Relaxed point defects in AlNbO4 (C2/m)

Each is one defect in a periodic cell, named by the atoms that it adds and removes. Nearby atoms may have rearranged, and its site needn't be the most stable one. Unless it was free, the lattice is the bulk crystal's, which may come from another functional.

Cd in place of one Al atom (Al15CdNb16O64, charge -1), loosely relaxed in r2SCAN:
96
Lattice="1.9789 7.5327 -6.1728 1.9789 -7.5327 -6.1728 -10.1562 0 -6.1743" pbc="T T T"
Cd -4.425 0.002 -16.746
O -6.445 0.007 -16.182
O -4.272 -0.001 -14.378
Al -3.912 -1.86 -14.346
Al -3.91 1.858 -14.345
O -5.841 -1.893 -14.201
O 0.215 0.001 -14.226
O -5.839 1.892 -14.199
Nb -6.365 -3.767 -13.951
Nb -6.403 0 -13.976
Nb -6.364 3.766 -13.952
O 2.273 0.004 -12.573
O -3.725 -1.913 -12.529
O -3.724 1.912 -12.528
O -6.507 -0.002 -12.162
O -6.501 -3.754 -12.144
O -0.456 -1.866 -12.143
O -0.457 1.866 -12.143
O -6.5 3.756 -12.145
Nb 2.055 0.001 -10.764
Nb -3.86 -5.62 -10.703
Nb -3.872 -1.868 -10.732
Nb -3.873 1.866 -10.732
Nb -3.863 5.618 -10.705
O -4.385 -3.71 -10.489
O 1.599 -1.904 -10.502
O -4.437 -0.001 -10.509
O 1.597 1.905 -10.502
O -4.387 3.707 -10.488
Al -6.349 -0.001 -10.357
Al -6.325 -3.714 -10.316
Al -0.301 -1.909 -10.324
Al -0.302 1.91 -10.324
Al -6.326 3.712 -10.316
O -8.194 -0.002 -10.208
O -5.899 -5.503 -10.081
O -2.089 -5.529 -10.063
O -8.162 -3.761 -10.103
O 0.051 -3.77 -10.125
O -6.014 -1.868 -10.132
O -2.103 -1.885 -10.08
O 0.003 0 -10.128
O -6.017 1.866 -10.131
O -2.103 1.886 -10.079
O -8.162 3.753 -10.101
O 0.05 3.771 -10.125
O -5.9 5.501 -10.079
O -2.091 5.53 -10.064
O -0.154 -5.651 -8.389
O -4.052 -5.649 -8.379
O 2.005 -3.777 -8.42
O -4.079 -1.865 -8.401
O -0.175 -1.889 -8.38
O -6.242 -0.001 -8.407
O -4.08 1.864 -8.402
O -0.176 1.89 -8.38
O 2.005 3.776 -8.42
O -4.053 5.647 -8.378
O -0.154 5.653 -8.389
O -6.234 -3.742 -8.349
O 1.933 -0.001 -8.344
O -6.237 3.738 -8.347
Al 0.185 -3.77 -8.172
Al -5.9 -1.871 -8.165
Al 0.14 0.001 -8.198
Al -5.901 1.867 -8.163
Al 0.185 3.772 -8.172
O -1.731 -3.763 -7.964
O -7.814 -1.886 -8.037
Nb -8.414 -0.005 -7.982
O -1.776 0.001 -8.024
O -7.819 1.877 -8.013
O -1.73 3.764 -7.964
Nb -2.28 -5.647 -7.778
Nb -2.3 -1.885 -7.784
Nb -2.3 1.887 -7.784
Nb -2.28 5.649 -7.779
O 0.367 -3.78 -6.353
O 0.243 0.001 -6.397
O 0.369 3.782 -6.353
O -5.758 -1.885 -6.347
O -9.039 -0.048 -6.336
O -5.752 1.883 -6.346
O -2.466 -1.885 -5.982
O -2.467 1.884 -5.982
Nb 0.145 0 -4.599
Nb 0.21 -3.77 -4.545
Nb 0.21 3.769 -4.546
O -0.367 -1.893 -4.377
O -0.368 1.894 -4.379
O -6.077 -0.001 -4.307
Al -2.276 -1.897 -4.166
Al -2.276 1.898 -4.167
O -1.992 0 -4.009
O -0.052 0.007 -2.436
Al -1.825 0.001 -2.039

Cd in place of one Al atom (Al15CdNb16O64, charge +3, atomic moments summing to 1.8 μB), loosely relaxed in r2SCAN:
96
Lattice="1.9789 7.5327 -6.1728 1.9789 -7.5327 -6.1728 -10.1562 0 -6.1743" pbc="T T T"
Cd -4.39 -0.082 -16.615
O -6.435 0.797 -16.287
O -4.246 0.054 -14.445
Al -3.871 -1.945 -14.287
O -5.806 -1.857 -14.244
O 0.212 0.029 -14.228
Al -3.858 1.897 -14.097
Nb -6.37 -3.779 -13.954
O -5.773 1.87 -14.003
Nb -6.383 -0.004 -13.863
Nb -6.397 3.754 -13.942
O 2.246 0.018 -12.577
O -3.77 -1.952 -12.489
O -3.571 1.894 -12.398
O -0.549 1.892 -12.178
O -6.592 -3.72 -12.144
O -0.396 -1.857 -12.132
O -6.564 -0.07 -12.096
O -6.527 3.774 -12.135
O -7.724 -5.812 -10.896
Nb -3.669 -5.632 -10.752
Nb 1.936 0.022 -10.817
Nb -3.899 -1.958 -10.683
Nb -3.805 5.587 -10.71
Nb -3.849 1.832 -10.605
O 1.514 1.935 -10.599
O -4.611 -3.902 -10.548
O 1.718 -1.866 -10.487
O -4.402 -0.059 -10.517
O -4.398 3.715 -10.475
Al -6.456 -3.528 -10.364
Al -0.3 -1.944 -10.325
Al -6.334 -0.003 -10.287
Al -0.328 1.962 -10.344
Al -6.343 3.648 -10.338
O 0.01 0 -10.18
O -1.979 -5.513 -10.095
O 0.123 -3.764 -10.136
O -8.216 -3.676 -10.058
O -2.116 -1.983 -10.109
O -6.007 -1.836 -10.086
O -8.163 -0.03 -10.085
O -6.003 1.833 -10.09
O 0.041 3.81 -10.131
O -2.07 5.615 -10.072
O -2.085 1.89 -10.022
O -8.137 3.711 -10.049
O -5.898 5.46 -10.03
O -4.12 -5.673 -8.553
O -6.236 -3.897 -8.501
O 2.059 -0.013 -8.51
O -0.155 -5.64 -8.372
O 2.027 -3.775 -8.415
O -4.057 -1.952 -8.429
O -0.146 -1.879 -8.412
O -4.038 1.83 -8.399
O -0.135 1.883 -8.39
O 2 3.738 -8.421
O -4.044 5.678 -8.392
O -0.153 5.676 -8.38
O -6.212 -0.016 -8.338
O -6.216 3.724 -8.333
Al 0.202 -3.767 -8.173
Al 0.203 0.005 -8.187
Al 0.187 3.781 -8.166
Al -5.853 -1.885 -8.135
Al -5.864 1.847 -8.141
O -1.721 -3.769 -7.978
O -7.736 -1.932 -7.996
O -1.709 -0.011 -8.004
O -1.72 3.773 -7.971
Nb -8.382 -0.045 -7.896
O -7.798 1.844 -7.857
Nb -2.309 -5.637 -7.792
Nb -2.268 -1.883 -7.773
Nb -2.246 1.88 -7.758
Nb -2.255 5.658 -7.765
O 0.368 -3.723 -6.364
O 0.438 -0.002 -6.394
O -5.576 1.942 -6.372
O 0.393 3.791 -6.351
O -5.683 -2.007 -6.342
O -8.969 -0.303 -6.187
O -2.442 -1.867 -5.982
O -2.384 1.878 -5.963
Nb 0.15 -3.741 -4.579
Nb 0.215 -0.001 -4.599
Nb 0.249 3.767 -4.555
O -6.18 0.041 -4.454
O -0.352 -1.865 -4.361
O -0.283 1.885 -4.355
Al -2.25 -1.856 -4.165
Al -2.163 1.902 -4.161
O -1.915 0.022 -3.993
O 0.002 0.015 -2.337
Al -1.812 0.02 -2.055

Cd in place of one Al atom (Al15CdNb16O64, atomic moments summing to 0.9 μB), loosely relaxed in r2SCAN:
96
Lattice="1.9789 7.5327 -6.1728 1.9789 -7.5327 -6.1728 -10.1562 0 -6.1743" pbc="T T T"
Cd -4.432 0 -16.597
O -6.472 0.001 -16.168
O -4.207 -0.001 -14.413
Al -3.892 -1.928 -14.33
Al -3.892 1.927 -14.331
O -5.826 -1.87 -14.201
O 0.218 -0.001 -14.218
O -5.825 1.869 -14.2
Nb -6.376 -3.76 -13.969
Nb -6.463 0 -13.972
Nb -6.376 3.759 -13.969
O 2.306 0 -12.571
O -3.729 -1.874 -12.53
O -3.728 1.873 -12.53
O -6.52 -3.754 -12.163
O -6.506 -0.001 -12.16
O -6.519 3.753 -12.163
O -0.464 -1.866 -12.146
O -0.464 1.863 -12.146
Nb 2.032 -0.001 -10.777
Nb -3.835 -5.624 -10.725
Nb -3.88 -1.872 -10.722
Nb -3.88 1.87 -10.723
Nb -3.836 5.622 -10.724
O -4.413 -3.726 -10.524
O 1.587 -1.902 -10.504
O -4.442 -0.001 -10.51
O 1.586 1.9 -10.504
O -4.413 3.724 -10.521
Al -6.351 -0.001 -10.355
Al -6.351 -3.702 -10.347
Al -0.311 -1.913 -10.325
Al -0.312 1.911 -10.326
Al -6.35 3.701 -10.346
O -8.19 -0.001 -10.19
O -5.917 -5.511 -10.081
O -2.08 -5.543 -10.075
O -8.17 -3.775 -10.102
O 0.048 -3.772 -10.126
O -6.022 -1.87 -10.138
O -2.113 -1.898 -10.085
O -0.004 -0.001 -10.128
O -6.022 1.868 -10.138
O -2.113 1.897 -10.085
O -8.17 3.773 -10.102
O 0.048 3.77 -10.126
O -5.917 5.51 -10.081
O -2.08 5.541 -10.075
O -0.157 -5.652 -8.383
O -4.051 -5.628 -8.401
O 1.998 -3.76 -8.422
O -6.233 -3.744 -8.357
O -4.083 -1.877 -8.419
O -0.191 -1.887 -8.379
O -6.241 -0.001 -8.412
O -4.083 1.875 -8.419
O -0.191 1.885 -8.379
O -6.232 3.743 -8.357
O 1.998 3.758 -8.422
O -4.051 5.626 -8.401
O -0.157 5.651 -8.383
O 1.902 -0.001 -8.311
Al 0.177 -3.768 -8.172
Al -5.901 -1.873 -8.174
Al 0.106 -0.001 -8.188
Al -5.901 1.872 -8.174
Al 0.177 3.767 -8.172
O -7.821 -1.893 -8.051
O -1.735 -3.766 -7.968
Nb -8.387 0 -7.967
O -1.797 -0.001 -8.028
O -7.821 1.892 -8.049
O -1.736 3.764 -7.968
Nb -2.279 -5.648 -7.778
Nb -2.308 -1.89 -7.78
Nb -2.308 1.889 -7.78
Nb -2.279 5.647 -7.777
O 0.36 -3.776 -6.355
O -5.737 -1.892 -6.362
O 0.224 0 -6.381
O -5.737 1.891 -6.363
O 0.36 3.775 -6.355
O -8.742 -0.003 -6.231
O -2.459 -1.883 -5.979
O -2.459 1.88 -5.979
Nb 0.2 -3.774 -4.551
Nb 0.147 -0.001 -4.587
Nb 0.2 3.771 -4.551
O -0.357 -1.894 -4.355
O -0.357 1.892 -4.355
O -6.088 -0.001 -4.327
Al -2.264 -1.899 -4.162
Al -2.264 1.897 -4.162
O -1.968 -0.001 -3.991
O -0.027 -0.001 -2.366
Al -1.822 -0.001 -2.034

Cd in place of one Al atom (Al15CdNb16O64, charge +2, atomic moments summing to 0.9 μB), loosely relaxed in r2SCAN:
96
Lattice="1.9789 7.5327 -6.1728 1.9789 -7.5327 -6.1728 -10.1562 0 -6.1743" pbc="T T T"
O -6.215 0.012 -17.364
Cd -4.329 -0.002 -16.412
O 0.122 -0.001 -14.372
Al -3.885 -1.98 -14.262
O -4.239 -0.002 -14.254
Al -3.884 1.979 -14.263
O -5.833 -1.858 -14.205
O -5.832 1.856 -14.204
Nb -6.392 -3.762 -13.933
Nb -6.392 3.761 -13.932
Nb -6.361 -0.001 -13.793
O 1.927 -0.003 -12.699
O -3.755 -1.918 -12.474
O -3.754 1.916 -12.474
O -6.545 -3.703 -12.131
O -0.436 -1.858 -12.148
O -0.436 1.854 -12.149
O -6.543 3.698 -12.131
O -6.685 -0.002 -12.041
Nb 1.964 -0.002 -10.925
Nb -3.83 -5.597 -10.694
Nb -3.882 -1.867 -10.663
Nb -3.881 1.864 -10.664
Nb -3.83 5.593 -10.694
O -4.449 -3.719 -10.476
O 1.66 -1.883 -10.523
O -4.485 -0.001 -10.524
O 1.657 1.88 -10.523
O -4.448 3.715 -10.471
Al -6.371 -3.67 -10.313
Al -0.293 -1.919 -10.329
Al -0.293 1.917 -10.33
Al -6.37 3.667 -10.313
Al -6.376 -0.001 -10.246
O 0.032 -0.002 -10.158
O -2.078 -5.5 -10.091
O 0.084 -3.758 -10.148
O -8.171 -3.728 -10.054
O -6.048 -1.852 -10.059
O -2.096 -1.874 -10.073
O -6.047 1.849 -10.059
O -2.096 1.872 -10.073
O -8.171 3.726 -10.054
O 0.083 3.756 -10.148
O -2.078 5.499 -10.09
O -5.946 -5.5 -10.027
O -8.229 -0.001 -9.986
O -5.947 5.497 -10.028
O 2.174 -0.001 -8.601
O -0.166 -5.658 -8.434
O -4.058 -5.607 -8.383
O 2.006 -3.787 -8.424
O -0.11 -1.878 -8.398
O -4.062 -1.833 -8.398
O -4.062 1.829 -8.397
O -0.11 1.875 -8.398
O 2.006 3.784 -8.424
O -4.058 5.605 -8.383
O -0.167 5.655 -8.434
O -6.259 -3.715 -8.309
O -6.277 -0.002 -8.318
O -6.257 3.713 -8.308
Al 0.192 -3.77 -8.181
Al 0.262 -0.001 -8.212
Al 0.192 3.767 -8.181
Al -5.89 -1.856 -8.113
Al -5.889 1.853 -8.114
O -1.706 -3.753 -7.978
O -1.662 -0.001 -7.959
O -1.707 3.751 -7.978
O -7.865 -1.84 -7.858
Nb -8.487 0 -7.927
O -7.864 1.839 -7.862
Nb -2.272 -5.642 -7.78
Nb -2.265 -1.87 -7.786
Nb -2.265 1.868 -7.786
Nb -2.273 5.641 -7.78
O 0.391 -3.792 -6.361
O 0.519 -0.001 -6.406
O 0.391 3.79 -6.361
O -5.715 -1.928 -6.321
O -5.716 1.926 -6.322
O -9.256 0.008 -6.116
O -2.447 -1.901 -5.995
O -2.446 1.897 -5.995
Nb 0.219 -3.766 -4.563
Nb 0.157 -0.002 -4.628
Nb 0.219 3.762 -4.563
O -0.347 -1.88 -4.403
O -6.114 -0.002 -4.361
O -0.346 1.877 -4.402
Al -2.262 -1.929 -4.198
Al -2.262 1.926 -4.198
O -1.954 -0.001 -4.073
O -0.091 -0.002 -2.368
Al -1.904 -0.002 -2.165

Cd in place of one Al atom (Al31CdNb32O128, charge +1), relaxed in r2SCAN:
192
Lattice="12.1351 7.5327 0.0015 -12.1351 7.5327 -0.0015 8.1773 0 12.3471" pbc="T T T"
O -10.651 7.539 0.001
O 1.636 3.768 0.176
O -4.416 5.651 0.185
O 7.693 5.661 0.189
O 1.64 7.534 0.185
O -4.416 9.416 0.185
O 7.692 9.407 0.189
O 1.637 11.3 0.176
Nb -1.793 3.756 1.612
Nb -7.775 5.622 1.596
Nb 4.278 5.66 1.607
Nb -1.788 7.533 1.607
Nb 10.199 7.533 1.559
Nb -7.775 9.443 1.596
Nb 4.278 9.405 1.607
Nb -1.793 11.309 1.612
O 3.736 3.791 1.817
O -2.322 5.645 1.829
O 9.75 5.636 1.837
O -8.076 7.532 1.804
O 3.721 7.533 1.84
O -2.322 9.421 1.829
O 9.749 9.429 1.837
O 3.736 11.274 1.819
Al 1.798 3.846 1.985
Al -4.226 5.641 2.004
Al 7.848 5.628 2.015
Cd -10.364 7.533 1.965
Al 1.802 7.533 2.003
Al -4.226 9.424 2.004
Al 7.848 9.438 2.015
Al 1.798 11.22 1.985
O -3.913 3.771 2.214
O -0.008 3.754 2.246
O -6.028 5.557 2.245
O 6.043 5.633 2.247
O 2.133 5.667 2.209
O -3.913 7.533 2.198
O -0.013 7.533 2.243
O 8.163 7.533 2.214
O 2.133 9.399 2.209
O 6.043 9.432 2.247
O -6.028 9.508 2.245
O -3.914 11.294 2.214
O -0.008 11.312 2.246
O 2.24 2.009 2.261
O 2.24 13.057 2.26
O 11.854 7.534 2.358
O 4.119 1.909 3.926
O -1.973 3.743 3.927
O 4.08 5.648 3.92
O -1.975 7.533 3.915
O 4.08 9.417 3.92
O -1.973 11.323 3.927
O 4.119 13.156 3.926
O 1.938 3.786 3.974
O -4.118 5.649 3.961
O 7.97 5.652 3.962
O 1.926 7.533 3.963
O 10.065 7.532 4.05
O -4.118 9.416 3.961
O 7.969 9.413 3.962
O 1.938 11.28 3.974
Al -3.795 7.533 4.136
O 14.15 7.533 4.068
Al 2.307 1.946 4.199
Al 8.34 3.773 4.167
Al 2.266 5.666 4.171
Al 8.266 7.533 4.183
Al 2.266 9.399 4.171
Al 8.34 11.292 4.167
Al 2.307 13.12 4.199
O 0.375 1.86 4.324
O 0.341 5.643 4.338
O -5.716 7.533 4.295
O 6.369 7.533 4.332
O 0.341 9.422 4.338
O 0.375 13.206 4.324
O 6.426 3.768 4.357
O 6.426 11.297 4.357
Nb -0.201 7.533 4.545
Nb 5.895 1.885 4.561
Nb -0.197 3.753 4.55
Nb 5.853 5.641 4.565
Nb 11.851 7.533 4.563
Nb 5.853 9.425 4.565
Nb -0.197 11.313 4.55
Nb 5.894 13.18 4.561
O -3.647 7.532 5.949
O 2.452 1.871 5.993
O 8.516 3.776 5.983
O 2.441 5.647 5.984
O 8.414 7.532 6.005
O 2.441 9.417 5.984
O 8.515 11.287 5.983
O 2.452 13.192 5.993
O -0.344 7.533 6.35
O 5.721 1.875 6.36
O -0.342 3.744 6.354
O 5.714 5.649 6.368
O 11.789 7.534 6.376
O 5.713 9.418 6.368
O -0.342 11.324 6.354
O 5.721 13.192 6.36
Nb -3.809 7.533 7.748
Nb 2.289 1.884 7.81
Nb 8.358 3.771 7.785
Nb 2.299 5.649 7.79
Nb 8.344 7.533 7.807
Nb 2.299 9.417 7.79
Nb 8.358 11.295 7.785
Nb 2.289 13.181 7.81
O 7.805 1.884 7.982
O 1.746 3.762 7.991
O 7.808 5.646 8.019
O 1.756 7.533 7.991
O 13.876 7.533 7.989
O 7.808 9.42 8.02
O 1.746 11.303 7.992
O 7.805 13.182 7.982
Al 5.887 1.891 8.177
Al -0.177 3.762 8.174
Al 5.893 5.648 8.186
Al -0.155 7.533 8.157
Al 11.95 7.533 8.189
Al 5.893 9.418 8.186
Al -0.177 11.304 8.174
Al 5.887 13.175 8.177
O 4.068 1.89 8.42
O 6.231 3.765 8.384
O 10.138 3.772 8.413
O 0.172 5.646 8.368
O 4.075 5.645 8.422
O 12.301 5.653 8.386
O -5.921 7.533 8.354
O -1.998 7.533 8.367
O 6.226 7.533 8.393
O 10.132 7.533 8.417
O 0.172 9.419 8.367
O 4.074 9.421 8.422
O 12.301 9.413 8.386
O 6.231 11.3 8.384
O 10.138 11.294 8.414
O 4.068 13.175 8.42
O -3.975 7.533 10.003
O 6.013 1.879 10.122
O 8.18 3.755 10.095
O 12.089 3.771 10.122
O 2.117 5.647 10.089
O 6.018 5.646 10.137
O 14.247 5.651 10.09
O -0.041 7.533 10.098
O 8.177 7.533 10.106
O 12.086 7.533 10.128
O 2.116 9.419 10.089
O 6.018 9.42 10.137
O 14.247 9.415 10.09
O 8.18 11.311 10.095
O 12.089 11.295 10.122
O 6.013 13.186 10.122
Al 6.359 3.762 10.334
Al 0.297 5.643 10.319
Al 12.424 5.651 10.334
Al 6.354 7.533 10.336
Al 18.481 7.533 10.309
Al 0.297 9.423 10.318
Al 12.424 9.415 10.334
Al 6.359 11.303 10.334
O 4.439 3.762 10.516
O -1.618 5.646 10.479
O 10.505 5.65 10.512
O 4.438 7.533 10.511
O 16.561 7.533 10.496
O -1.619 9.421 10.476
O 10.504 9.416 10.512
O 4.439 11.303 10.517
Nb -2.18 7.534 10.569
Nb 9.961 3.766 10.715
Nb 3.895 5.649 10.727
Nb 16.025 5.649 10.731
Nb 9.957 7.533 10.726
Nb 3.895 9.416 10.727
Nb 16.025 9.417 10.731
Nb 9.961 11.3 10.716
O 0.476 5.612 12.136
O 12.603 5.665 12.15
O 18.668 7.532 12.118
O 0.472 9.449 12.135
O 12.603 9.4 12.15
O 6.53 3.75 12.155
O 6.532 7.532 12.152
O 6.531 11.314 12.155
